Relaxed point defects in Ga8SbAs7 (Pmn21)

Each is one defect in a periodic cell, named by the atoms that it adds and removes. Nearby atoms may have rearranged, and its site needn't be the most stable one. Unless it was free, the lattice is the bulk crystal's, which may come from another functional.

One interstitial Sb atom (As56Ga64Sb9, charge -3), loosely relaxed in r2SCAN:
129
Lattice="-8.0684 0 6.6514 8.0684 0 6.6514 0 27.9753 0" pbc="T T T"
Ga 0.006 7.664 0.093
Ga -0.003 14.515 0.116
Ga 0.002 21.429 0.107
Sb 0.019 0.629 2.528
As 1.99 10.753 2.528
As -2.009 4.17 2.56
As 2.037 4.205 2.567
As -0.011 7.587 2.572
As -1.995 11.101 2.565
As -0.125 14.621 2.595
As -2.118 18.078 2.552
As 1.892 18.056 2.591
As 0 21.471 2.584
As -2.014 24.871 2.563
As 2.025 24.877 2.565
Ga -1.999 27.189 3.271
Ga 2.037 27.197 3.268
Ga -4.009 3.067 3.438
Ga 0.021 3.094 3.43
Ga 4.053 3.09 3.429
Ga -2.009 6.464 3.398
Ga 2.047 6.52 3.404
Ga -3.993 9.963 3.418
Ga -4.088 16.906 3.434
Ga -0.155 16.931 3.398
Ga -2.034 20.339 3.428
Ga 2.012 20.315 3.432
Ga 4.037 23.733 3.419
Ga -4.037 23.751 3.429
Ga 0.002 23.753 3.419
Ga -0.053 9.88 3.455
Ga -2.027 13.409 3.482
Ga 3.268 16.365 3.715
Ga 1.945 14.36 3.86
Sb -6.039 27.312 5.846
Sb 2.033 27.315 5.849
As -4.015 3.079 5.887
As 0.022 3.078 5.882
As 4.055 3.084 5.879
As -6.036 6.507 5.896
As -2.004 6.487 5.88
As 2.039 6.506 5.889
As 6.067 6.5 5.895
As -4.003 9.948 5.899
As -0.035 9.938 5.927
As 4.035 9.955 5.871
As -6.061 13.361 5.908
As -2.023 13.399 5.941
As -0.032 16.844 5.905
As -4.031 16.902 5.883
As -6.056 20.302 5.913
As -2.009 20.316 5.902
As 2.018 20.293 5.91
As 6.062 20.32 5.9
As -4.026 23.735 5.902
As 0.016 23.746 5.893
As 4.04 23.731 5.896
Sb -2.005 27.311 5.852
Sb 6.062 27.313 5.851
As 5.992 13.442 5.953
As 4.006 16.857 6.002
As 1.946 13.426 6.093
Ga 0.014 0.75 6.595
Ga -4.023 0.751 6.589
Ga 4.047 0.759 6.59
Ga -6.032 4.216 6.746
Ga -1.994 4.207 6.743
Ga 2.039 4.213 6.741
Ga 6.072 4.212 6.74
Ga 0.011 7.638 6.733
Ga -4.009 7.652 6.734
Ga 4.05 7.675 6.738
Ga 2.005 11.073 6.738
Ga 6.051 11.115 6.718
Ga 6.055 17.995 6.737
Ga 0.008 21.435 6.742
Ga -6.062 11.015 6.756
Ga -2.029 11.118 6.845
Ga -4.035 14.581 6.809
Ga -6.05 17.979 6.775
Ga -1.99 18.009 6.822
Ga 1.979 17.974 6.78
Ga -4.03 21.419 6.756
Ga 4.038 21.417 6.753
Ga -6.041 24.847 6.767
Ga -2.004 24.84 6.767
Ga 2.032 24.848 6.765
Ga 6.059 24.84 6.762
Ga -0.064 14.561 6.897
Ga 3.983 14.557 6.896
As -3.046 15.612 8.932
Sb -4.539 13.008 9.04
Sb -4.015 0.628 9.171
Sb 0.025 0.62 9.175
Sb 4.062 0.628 9.171
As -1.979 4.161 9.216
As 2.058 4.178 9.218
As -3.959 7.555 9.21
As 0.059 7.553 9.206
As 4.066 7.637 9.222
As 2.053 11.046 9.222
As 1.969 18.02 9.236
As -4.021 21.448 9.238
As 0.038 21.51 9.219
As 4.018 21.47 9.235
As -2.009 24.869 9.219
As 2.035 24.896 9.214
As -1.907 11.043 9.302
As 0.017 14.538 9.338
As 4.018 14.551 9.345
As -2.029 18.073 9.267
Ga -1.999 27.192 9.922
Ga 2.049 27.203 9.914
Ga -3.969 9.856 10.029
Ga 0.054 9.852 10.035
Ga 0.038 3.074 10.086
Ga -1.961 6.455 10.064
Ga 2.067 6.48 10.064
Ga 1.997 13.365 10.098
Ga -2.132 13.513 10.134
Ga -0.041 16.902 10.082
Ga -1.947 20.34 10.062
Ga 2.008 20.304 10.083
Ga 0.03 23.77 10.073
As 0.022 3.077 12.537
As -0.012 9.929 12.513
As 0.012 23.742 12.549
As 0.003 16.847 12.572
Ga 0.014 0.748 13.249

One interstitial Sb atom (As56Ga64Sb9, charge +2, atomic moments summing to 0.5 μB), relaxed in r2SCAN:
129
Lattice="-8.0684 0 6.6514 8.0684 0 6.6514 0 27.9753 0" pbc="T T T"
Ga -0.007 7.717 0.101
Ga 0.003 14.552 0.105
Ga -0.025 21.303 0.094
Sb -0.016 0.682 2.553
As -2.012 4.275 2.566
As 1.977 4.299 2.568
As -0.009 7.707 2.574
As -2.019 11.12 2.579
As 2.017 11.119 2.578
As 0 14.543 2.58
As -2.026 17.957 2.574
As 2.022 17.964 2.573
As -0.007 21.354 2.557
As -2.023 24.842 2.565
As 1.962 24.851 2.579
Ga -2.039 27.186 3.218
Ga 1.979 27.242 3.317
Ga -4.034 3.191 3.412
Ga -2.02 6.586 3.42
Ga 2.008 6.614 3.43
Ga -4.034 9.999 3.431
Ga -0.001 10.007 3.427
Ga 4.034 10.001 3.43
Ga -2.017 13.416 3.429
Ga 2.017 13.415 3.429
Ga -4.034 16.824 3.43
Ga 0 16.839 3.421
Ga 4.034 16.829 3.427
Ga -2.035 20.245 3.415
Ga 2.024 20.249 3.422
Ga -0.049 23.632 3.401
Ga -4.035 23.708 3.42
Ga 4.033 23.69 3.423
Ga -0.016 3.161 3.456
Ga 4.034 3.384 3.477
Sb -1.937 27.349 5.817
Sb -6.13 27.35 5.817
As 0 3.149 5.899
As 4.034 3.125 5.902
As -4.035 3.265 5.862
As -6.06 6.591 5.897
As -2.008 6.591 5.898
As 2.019 6.57 5.903
As 6.05 6.57 5.903
As -4.034 10.005 5.905
As 0.003 10.002 5.902
As 4.034 10.004 5.904
As -6.054 13.423 5.905
As -2.015 13.423 5.905
As 2.01 13.421 5.905
As 6.058 13.421 5.904
As -4.035 16.837 5.903
As 4.034 16.813 5.901
As -0.003 16.851 5.897
As 2.045 20.23 5.897
As 6.023 20.23 5.897
As -6.043 20.271 5.891
As -2.026 20.271 5.89
As 0.112 23.598 5.861
As -4.034 23.737 5.907
As 4.034 23.706 5.894
Sb 2.016 27.306 5.894
Sb 6.052 27.307 5.894
Ga -4.033 0.955 6.498
Ga 0.044 0.839 6.638
Ga 4.034 0.782 6.597
Ga 8.025 0.839 6.638
Ga 2.016 4.281 6.747
Ga 6.052 4.281 6.747
Ga -4.034 7.714 6.745
Ga 4.035 7.712 6.746
Ga 0.023 21.302 6.746
Ga 4.034 21.392 6.747
Ga -6.251 24.74 6.712
Ga -1.817 24.739 6.71
Ga -6.078 4.315 6.751
Ga -1.992 4.315 6.751
Ga 0.007 7.717 6.752
Ga -6.055 11.129 6.754
Ga -2.013 11.129 6.754
Ga 2.014 11.13 6.754
Ga 6.054 11.13 6.754
Ga -4.034 14.539 6.755
Ga 4.034 14.523 6.753
Ga -0.004 14.553 6.756
Ga 2.029 17.931 6.753
Ga 6.038 17.931 6.753
Ga -6.044 17.962 6.75
Ga -2.026 17.962 6.75
Ga -4.035 21.395 6.756
Ga 2.042 24.815 6.769
Ga 6.026 24.815 6.769
Sb -4.033 26.323 7.747
Sb 0.016 0.682 9.204
Sb 4.034 0.69 9.184
Sb -4.034 0.803 9.241
As -1.977 4.299 9.219
As 2.012 4.276 9.218
As -4.034 7.699 9.221
As 0.01 7.708 9.226
As 4.035 7.699 9.222
As -2.018 11.119 9.229
As 2.02 11.12 9.23
As -4.034 14.539 9.23
As 0 14.544 9.232
As 4.034 14.535 9.229
As -2.023 17.964 9.224
As 2.025 17.957 9.226
As -4.035 21.406 9.226
As 0.006 21.354 9.209
As 4.034 21.41 9.227
As 2.022 24.842 9.216
As -1.964 24.851 9.23
Ga 2.039 27.186 9.87
Ga -1.98 27.242 9.968
Ga 0.016 3.162 10.108
Ga -2.008 6.614 10.081
Ga 2.021 6.586 10.072
Ga 0.002 10.008 10.078
Ga -2.017 13.415 10.08
Ga 2.017 13.416 10.081
Ga 0 16.839 10.072
Ga -2.026 20.249 10.073
Ga 2.034 20.245 10.067
Ga 0.048 23.632 10.052
As 0.002 16.851 12.549
As -0.112 23.6 12.512
As 0 3.149 12.55
As -0.003 10.002 12.553

One interstitial Sb atom (As56Ga64Sb9, charge -2, atomic moments summing to 0.5 μB), loosely relaxed in r2SCAN:
129
Lattice="-8.0684 0 6.6514 8.0684 0 6.6514 0 27.9753 0" pbc="T T T"
Ga -0.008 7.646 0.107
Ga -0.015 14.551 0.104
Ga 0.005 21.434 0.113
Sb 0.019 0.627 2.531
As 1.954 10.756 2.536
As -2.018 4.168 2.568
As 2.029 4.2 2.573
As -0.027 7.577 2.584
As -2.016 11.09 2.563
As -0.102 14.625 2.578
As 1.922 18.038 2.59
As -2.103 18.077 2.558
As 0.01 21.464 2.591
As -2.013 24.871 2.567
As 2.027 24.876 2.569
Ga -1.998 27.191 3.279
Ga 2.036 27.196 3.275
Ga -4.023 3.07 3.444
Ga 0.014 3.088 3.437
Ga 4.047 3.089 3.438
Ga -2.027 6.457 3.411
Ga 2.033 6.507 3.411
Ga 4.047 9.843 3.398
Ga -4.016 9.951 3.421
Ga -4.076 16.904 3.421
Ga -0.135 16.933 3.4
Ga -2.025 20.343 3.435
Ga 2.032 20.313 3.428
Ga 4.041 23.743 3.429
Ga -4.032 23.754 3.437
Ga 0.006 23.754 3.425
Ga -0.081 9.865 3.461
Ga -1.995 13.397 3.452
Ga 3.328 16.353 3.694
Ga 1.981 14.355 3.838
As -4.023 3.081 5.893
As 0.017 3.076 5.888
As 4.046 3.084 5.887
As -6.049 6.508 5.902
As -2.014 6.485 5.892
As 2.022 6.506 5.894
As 6.057 6.492 5.901
As -4.021 9.941 5.899
As -0.04 9.936 5.932
As 4.019 9.941 5.886
As -6.068 13.366 5.935
As -1.989 13.395 5.907
As 6.006 13.43 5.931
As -4.019 16.947 5.874
As -0.024 16.852 5.907
As -6.052 20.307 5.914
As -2 20.324 5.908
As 2.022 20.297 5.906
As 6.066 20.327 5.898
As -4.025 23.734 5.908
As 4.043 23.732 5.904
As 0.018 23.751 5.899
Sb -6.041 27.315 5.853
Sb -2.01 27.312 5.859
Sb 2.03 27.315 5.855
Sb 6.059 27.314 5.857
As 4.023 16.857 5.992
As 1.966 13.415 6.074
Ga 0.011 0.747 6.602
Ga -4.027 0.752 6.598
Ga 4.043 0.757 6.595
Ga -2 4.199 6.749
Ga 2.031 4.21 6.748
Ga 6.064 4.202 6.748
Ga -4.021 7.643 6.741
Ga -0.003 7.636 6.744
Ga 4.039 7.652 6.743
Ga 1.995 11.072 6.746
Ga 6.033 11.106 6.724
Ga -3.996 14.613 6.675
Ga 6.058 18.013 6.741
Ga 0.017 21.445 6.748
Ga -6.039 4.211 6.752
Ga -6.079 10.991 6.758
Ga -2.045 11.117 6.808
Ga -6.058 17.992 6.774
Ga -1.969 18.032 6.84
Ga 1.992 17.983 6.77
Ga -4.026 21.422 6.76
Ga 4.041 21.419 6.753
Ga -6.038 24.849 6.773
Ga -2.005 24.841 6.773
Ga 2.034 24.849 6.772
Ga 6.06 24.842 6.769
Ga -0.036 14.568 6.873
Ga 3.994 14.56 6.872
Sb -4.559 12.998 8.942
As -3.03 15.464 8.873
Sb -4.016 0.629 9.178
Sb 0.022 0.621 9.182
Sb 4.056 0.625 9.175
As -1.986 4.164 9.222
As 2.043 4.19 9.224
As -3.975 7.554 9.218
As 0.029 7.593 9.219
As 4.049 7.633 9.226
As 2.033 11.061 9.232
As 1.982 18.029 9.233
As -4.011 21.458 9.241
As 0.043 21.51 9.224
As 4.032 21.471 9.236
As -2.006 24.87 9.223
As 2.037 24.892 9.22
As -1.972 11.053 9.278
As 0.083 14.571 9.324
As 4.051 14.552 9.33
As -2.074 18.061 9.287
Ga -2 27.193 9.929
Ga 2.044 27.201 9.924
Ga 0.03 3.074 10.093
Ga -1.972 6.454 10.072
Ga 2.042 6.492 10.07
Ga 0.026 9.897 10.061
Ga 2.046 13.378 10.11
Ga -1.994 13.46 10.102
Ga -0.046 16.938 10.074
Ga -1.944 20.341 10.059
Ga 2.02 20.318 10.083
Ga 0.029 23.774 10.084
As 0.016 3.077 12.543
As -0.037 9.922 12.529
As 0.003 16.868 12.56
As 0.014 23.743 12.559
Ga 0.011 0.748 13.254

Sb in place of one Ga atom (As56Ga63Sb9, charge +1, atomic moments summing to 0.5 μB), relaxed in r2SCAN:
128
Lattice="-8.0684 0 6.6514 8.0684 0 6.6514 0 27.9753 0" pbc="T T T"
Ga -0.002 0.778 0.061
Ga -0.001 7.701 0.107
Ga -0.001 14.559 0.109
Ga -0.002 21.412 0.119
As -2.035 4.272 2.552
As 2.032 4.272 2.553
As -0.001 7.69 2.585
As -2.017 11.123 2.579
As 2.015 11.123 2.579
As -0.001 14.552 2.585
As -2.019 17.978 2.582
As 2.017 17.979 2.582
As -0.002 21.42 2.595
As -2.022 24.852 2.565
As 2.018 24.853 2.564
Sb -0.002 0.683 2.672
Ga -2.032 27.174 3.28
Ga 2.028 27.174 3.28
Ga -4.023 3.142 3.45
Ga 4.021 3.141 3.449
Ga -0.002 3.243 3.433
Ga -2.031 6.575 3.417
Ga 2.029 6.575 3.417
Ga -4.037 10.003 3.429
Ga -0.001 9.996 3.428
Ga 4.035 10.004 3.429
Ga -2.019 13.421 3.43
Ga 2.017 13.421 3.43
Ga -4.035 16.846 3.433
Ga -0.001 16.85 3.428
Ga 4.033 16.846 3.433
Ga -2.019 20.272 3.432
Ga 2.015 20.272 3.433
Ga -4.02 23.704 3.443
Ga -0.001 23.727 3.421
Ga 4.015 23.704 3.443
As -4.023 3.131 5.897
As 4.02 3.13 5.896
As -0.002 3.458 5.87
As -6.056 6.562 5.906
As -2.042 6.611 5.899
As 2.039 6.61 5.899
As 6.054 6.562 5.905
As -4.044 10.018 5.904
As -0.002 10.005 5.905
As 4.041 10.018 5.904
As -6.057 13.432 5.909
As -2.017 13.43 5.908
As 2.015 13.43 5.908
As 6.055 13.432 5.909
As -4.037 16.856 5.911
As -0.002 16.854 5.906
As 4.034 16.856 5.911
As -6.069 20.27 5.908
As -2.019 20.276 5.91
As 2.016 20.276 5.91
As 6.066 20.27 5.908
As -4.055 23.667 5.915
As -0.002 23.704 5.907
As 4.051 23.667 5.914
Sb -2.231 27.125 5.865
Sb 2.23 27.124 5.865
Sb -6.086 27.335 5.87
Sb 6.081 27.335 5.87
Sb 0 0.741 6.372
Ga -4.073 0.809 6.625
Ga 4.069 0.809 6.626
Ga -6.06 4.254 6.729
Ga 6.057 4.254 6.728
Ga -4.053 7.731 6.749
Ga -0.001 7.711 6.75
Ga 4.05 7.731 6.749
Ga -2.084 4.35 6.791
Ga 2.081 4.349 6.791
Ga -6.061 11.137 6.752
Ga -2.018 11.134 6.755
Ga 2.015 11.134 6.754
Ga 6.058 11.137 6.753
Ga -4.036 14.556 6.754
Ga -0.001 14.559 6.757
Ga 4.034 14.556 6.754
Ga -6.061 17.973 6.755
Ga -2.017 17.976 6.757
Ga 2.014 17.976 6.756
Ga 6.057 17.972 6.756
Ga -4.053 21.366 6.759
Ga -0.002 21.396 6.756
Ga 4.049 21.366 6.758
Ga -2.038 24.698 6.841
Ga 2.034 24.698 6.841
Ga -6.047 24.836 6.763
Ga 6.043 24.837 6.764
Sb -0.002 0.629 9.175
Sb -4.045 0.661 9.201
Sb 4.04 0.662 9.203
As -2.031 4.263 9.248
As 2.029 4.264 9.247
As -4.03 7.704 9.226
As -0.001 7.69 9.227
As 4.028 7.704 9.226
As -2.016 11.124 9.232
As 2.015 11.125 9.231
As -4.035 14.55 9.233
As 4.033 14.55 9.233
As -0.001 14.552 9.233
As -2.02 17.979 9.234
As 2.018 17.979 9.233
As -4.038 21.411 9.238
As -0.002 21.419 9.236
As 4.035 21.411 9.237
As -2.022 24.839 9.272
As 2.018 24.839 9.272
Ga -2.034 27.193 9.914
Ga 2.029 27.193 9.914
Ga -0.001 3.137 10.064
Ga -2.019 6.578 10.082
Ga 2.016 6.578 10.083
Ga 0 9.995 10.076
Ga -2.017 13.423 10.082
Ga 2.015 13.423 10.082
Ga -0.001 16.848 10.078
Ga -2.018 20.273 10.081
Ga 2.015 20.274 10.081
Ga -0.002 23.703 10.115
As -0.001 3.08 12.542
As -0.002 9.994 12.554
As -0.002 16.848 12.556
As -0.002 23.719 12.574

Sb in place of one Ga atom (As112Ga127Sb17, charge +2), loosely relaxed in r2SCAN:
256
Lattice="-8.0684 0 13.3028 8.0684 0 13.3028 0 27.9753 0" pbc="T T T"
Ga 0 7.703 0.104
Ga -0.001 14.562 0.104
Ga -0.001 21.424 0.106
Sb -0.001 0.664 2.575
As -0.001 7.699 2.586
As 0 14.566 2.584
As -0.001 21.452 2.589
Ga -0.001 3.151 3.408
Ga -2.016 6.572 3.43
Ga 2.015 6.573 3.429
Ga 0 10.004 3.43
Ga -2.018 13.434 3.429
Ga 2.017 13.434 3.43
Ga 0 16.865 3.43
Ga -2.018 20.305 3.431
Ga 2.017 20.305 3.431
Ga -0.001 23.751 3.431
Sb -2.228 27.253 5.848
Sb 2.225 27.252 5.847
As -0.001 3.248 5.892
As -2.019 6.564 5.913
As 2.018 6.564 5.913
As 0 9.994 5.91
As -2.018 13.432 5.909
As 2.017 13.432 5.909
As -0.001 16.865 5.909
As -2.019 20.298 5.911
As 2.017 20.299 5.911
As -0.001 23.733 5.908
Sb -0.001 0.728 6.611
Ga -2.085 4.287 6.796
Ga 2.083 4.287 6.796
Ga -4.045 7.707 6.759
Ga 0 7.704 6.763
Ga 4.045 7.707 6.76
Ga -2.016 11.135 6.756
Ga 2.016 11.135 6.756
Ga -4.034 14.565 6.756
Ga 0 14.564 6.756
Ga 4.033 14.565 6.756
Ga -2.017 17.991 6.758
Ga 2.016 17.991 6.758
Ga -4.038 21.416 6.76
Ga -0.001 21.416 6.761
Ga 4.036 21.416 6.76
Ga -2.023 24.77 6.82
Ga 2.02 24.769 6.822
Sb -4.055 0.685 9.23
Sb 4.053 0.685 9.229
As -4.037 7.7 9.237
As 0 7.698 9.237
As 4.036 7.7 9.238
As -2.016 11.131 9.234
As 2.016 11.131 9.234
As -4.035 14.566 9.235
As 0 14.565 9.235
As 4.034 14.566 9.235
As -2.018 18.004 9.237
As 2.017 18.004 9.237
As -4.038 21.445 9.239
As -0.001 21.448 9.24
As 4.037 21.445 9.238
As -2.035 4.267 9.251
As 2.033 4.266 9.251
As -2.021 24.859 9.253
As 2.018 24.859 9.253
Sb -0.001 0.649 9.379
Ga -2.086 27.178 9.952
Ga 2.083 27.178 9.952
Ga -4.049 3.159 10.134
Ga -0.001 3.22 10.122
Ga 4.048 3.159 10.134
Ga -6.053 6.571 10.083
Ga -2.02 6.583 10.086
Ga 2.019 6.583 10.086
Ga 6.052 6.571 10.083
Ga -4.034 10.006 10.082
Ga 0 10.004 10.083
Ga 4.034 10.006 10.082
Ga -6.052 13.433 10.081
Ga -2.018 13.433 10.081
Ga 2.017 13.433 10.081
Ga 6.051 13.433 10.081
Ga -4.036 16.865 10.081
Ga 0 16.865 10.081
Ga 4.035 16.865 10.081
Ga -6.056 20.302 10.082
Ga -2.02 20.302 10.083
Ga 2.019 20.302 10.083
Ga 6.055 20.302 10.082
Ga -4.052 23.736 10.099
Ga -0.002 23.733 10.113
Ga 4.05 23.736 10.099
Sb -6.05 27.326 12.542
Sb -2.02 27.326 12.533
Sb 2.018 27.326 12.532
Sb 6.049 27.326 12.542
As -4.036 3.121 12.575
As -0.001 3.119 12.566
As 4.034 3.12 12.575
As -6.054 6.557 12.563
As -2.017 6.556 12.563
As 2.016 6.556 12.562
As 6.053 6.557 12.563
As -4.034 9.994 12.561
As 0 9.995 12.562
As 4.034 9.994 12.561
As -6.052 13.43 12.56
As -2.017 13.431 12.56
As 2.016 13.431 12.56
As 6.051 13.43 12.56
As -4.035 16.864 12.561
As -0.001 16.864 12.561
As 4.033 16.864 12.561
As -6.053 20.298 12.562
As -2.017 20.298 12.562
As 2.015 20.298 12.562
As 6.05 20.298 12.563
As -4.037 23.731 12.569
As -0.002 23.734 12.579
As 4.033 23.732 12.569
Ga -4.036 0.787 13.268
Ga -0.001 0.782 13.271
Ga 4.034 0.786 13.269
Ga -6.053 4.261 13.41
Ga -2.02 4.261 13.415
Ga 2.018 4.261 13.415
Ga 6.052 4.261 13.41
Ga -4.036 7.698 13.407
Ga 0 7.7 13.409
Ga 4.035 7.698 13.407
Ga -6.051 11.132 13.406
Ga -2.018 11.133 13.407
Ga 2.017 11.133 13.407
Ga 6.05 11.132 13.406
Ga -4.035 14.563 13.407
Ga -0.001 14.563 13.407
Ga 4.034 14.563 13.407
Ga -6.052 17.992 13.408
Ga -2.017 17.992 13.408
Ga 2.016 17.992 13.408
Ga 6.051 17.992 13.408
Ga -4.035 21.421 13.41
Ga -0.001 21.422 13.413
Ga 4.033 21.422 13.41
Ga -6.053 24.844 13.43
Ga -2.022 24.843 13.435
Ga 2.018 24.843 13.435
Ga 6.049 24.843 13.43
Sb -4.016 0.679 15.849
Sb -0.001 0.674 15.85
Sb 4.014 0.68 15.85
As -6.047 4.266 15.889
As -2.013 4.264 15.889
As 2.011 4.264 15.889
As 6.045 4.265 15.888
As -4.036 7.696 15.889
As 0 7.701 15.889
As 4.035 7.696 15.889
As -6.052 11.132 15.886
As -2.019 11.131 15.886
As 2.018 11.131 15.886
As 6.052 11.132 15.886
As -4.034 14.568 15.886
As 0 14.566 15.886
As 4.034 14.567 15.886
As -6.052 18.006 15.889
As -2.017 18.006 15.888
As 2.016 18.006 15.888
As 6.051 18.006 15.889
As -4.034 21.451 15.892
As -0.001 21.454 15.894
As 4.033 21.451 15.892
As -6.049 24.877 15.887
As -2.017 24.888 15.886
As 2.014 24.888 15.886
As 6.047 24.877 15.886
Ga -6.036 27.216 16.545
Ga 6.034 27.216 16.545
Ga -2.012 27.215 16.597
Ga 2.01 27.216 16.596
Ga -4.029 3.152 16.744
Ga 4.027 3.153 16.745
Ga -2.017 6.571 16.732
Ga 2.016 6.571 16.732
Ga -4.036 10.003 16.732
Ga 0 10.005 16.733
Ga 4.036 10.002 16.732
Ga -2.018 13.433 16.732
Ga 2.017 13.433 16.732
Ga -4.034 16.867 16.733
Ga -0.001 16.865 16.733
Ga 4.033 16.867 16.733
Ga -2.016 20.305 16.734
Ga 2.015 20.305 16.734
Ga -4.028 23.748 16.738
Ga 4.026 23.749 16.738
Ga -0.001 23.754 16.742
Ga -0.001 3.147 16.759
As -4.011 3.143 19.199
As -0.001 3.116 19.21
As 4.009 3.143 19.199
As -2.013 6.558 19.214
As 2.012 6.558 19.214
As -4.036 9.999 19.211
As 0 9.997 19.212
As 4.036 10 19.211
As -2.02 13.431 19.212
As 2.019 13.431 19.212
As -4.035 16.866 19.212
As -0.001 16.862 19.212
As 4.034 16.866 19.212
As -2.016 20.296 19.214
As 2.014 20.296 19.214
As -4.019 23.732 19.217
As -0.002 23.736 19.219
As 4.016 23.731 19.218
Sb -2.007 27.312 19.179
Sb 2.004 27.312 19.179
Ga -0.001 0.792 19.94
Ga -3.952 0.851 19.972
Ga 3.948 0.85 19.973
Ga -1.996 4.271 20.079
Ga 1.993 4.271 20.079
Ga 0 7.705 20.063
Ga -2.016 11.134 20.059
Ga 2.016 11.134 20.059
Ga 0 14.561 20.059
Ga -2.017 17.99 20.061
Ga 2.016 17.99 20.061
Ga -0.001 21.424 20.062
Ga -2.008 24.843 20.106
Ga 2.005 24.842 20.106
Sb -0.001 0.674 22.515
As 0 7.7 22.541
As -2.017 11.132 22.537
As 2.017 11.132 22.537
As 0 14.565 22.537
As -2.016 18.004 22.539
As 2.015 18.004 22.539
As -0.001 21.454 22.541
As -2.016 24.886 22.549
As 2.014 24.886 22.549
As -2.012 4.26 22.551
As 2.01 4.26 22.552
Ga -2.005 27.212 23.265
Ga 2.003 27.212 23.264
Ga -0.002 3.142 23.429
Ga 0 10.004 23.384
Ga 0 16.863 23.385
Ga -0.001 23.748 23.399
As -0.001 3.114 25.881
As 0 9.998 25.863
As -0.001 16.864 25.864
As -0.002 23.735 25.872
Ga -0.001 0.777 26.581
